Relaxed surfaces of CaGeN2 (Pna21)

Miller indices refer to the conventional cell with roughly a = 5.5 Å, b = 7.5 Å, c = 5.4 Å. A slab's termination, or an adsorbate's site, needn't be the most stable one. Unless it was free, the lattice is the bulk crystal's, which may come from another functional.

A (010) slab (8 Ca, 8 Ge and 16 N atoms), relaxed in r2SCAN:
32
Lattice="5.2467 0 0 0 5.3589 0 0 0 29.1352" pbc="T T F"
N 2.345 3.213 7.532
Ca 5.143 2.932 7.614
Ge 2.789 4.798 8.14
N 4.552 5.236 8.133
N 1.895 0.143 9.546
Ca 2.51 2.357 9.727
Ge 0.047 0.351 9.766
N 4.964 2.185 9.988
N 4.914 4.85 11.378
Ge 0.044 3.026 11.636
Ca 2.509 5.068 11.749
N 1.874 2.791 11.97
N 4.5 2.615 13.278
Ca 5.129 0.328 13.601
Ge 2.664 2.396 13.598
N 2.291 0.589 13.932
N 2.291 3.268 15.203
Ca 5.129 3.007 15.535
Ge 2.664 5.075 15.537
N 4.5 5.294 15.858
N 1.874 0.112 17.165
Ca 2.509 2.389 17.387
Ge 0.044 0.346 17.5
N 4.914 2.17 17.757
N 4.964 4.864 19.148
Ge 0.047 3.03 19.37
Ca 2.51 5.036 19.408
N 1.895 2.823 19.589
Ge 2.789 2.119 20.996
N 4.552 2.556 21.003
Ca 5.143 0.253 21.521
N 2.345 0.534 21.604

A (110) slab (12 Ca, 12 Ge and 24 N atoms), relaxed in r2SCAN with the first 16 atoms held:
48
Lattice="5.2467 0 0 0 9.3897 0 0 0 27.757" pbc="T T F"
Ca 5.146 2.44 11.91
N 2.311 2.328 12.318
Ge 2.685 0.511 12.527
N 4.523 0.383 12.878
N 1.899 5.188 13.037
Ge 0.062 5.561 13.038
Ge 2.685 3.614 13.634
N 4.523 3.988 13.636
N 1.899 8.793 13.794
Ge 0.062 8.664 14.145
N 4.934 6.848 14.354
Ca 2.523 6.736 14.762
Ca 5.146 2.364 15.226
N 2.311 2.785 15.264
N 4.934 0.059 15.809
Ca 2.523 0.48 15.847
Ca 5.178 8.849 7.464
N 2.269 8.681 7.857
N 4.566 6.948 8.602
Ge 2.784 7.116 8.596
Ge 0.122 2.489 8.72
N 1.899 2.199 8.793
Ge 2.669 0.608 9.194
N 4.518 0.917 9.195
N 1.918 5.903 9.538
Ge 0.078 5.709 9.765
N 4.946 3.891 9.87
Ca 2.554 3.778 10.326
Ca 5.156 8.699 10.837
N 2.344 9.11 10.811
N 4.905 6.409 11.423
Ca 2.551 6.906 11.691
Ca 5.158 5.55 16.459
N 2.348 5.414 16.734
Ge 2.709 3.581 16.918
N 4.54 3.399 17.14
N 1.882 8.309 17.431
Ge 0.048 8.728 17.524
N 4.496 7.135 18.009
Ge 2.659 6.732 18.098
N 1.943 2.466 18.206
Ge 0.071 2.506 18.585
N 4.899 0.668 18.8
Ca 2.554 0.365 19.153
N 2.302 6.167 19.797
N 5.015 3.672 20.002
Ca 5.123 6.058 19.971
Ca 2.475 3.91 20.054
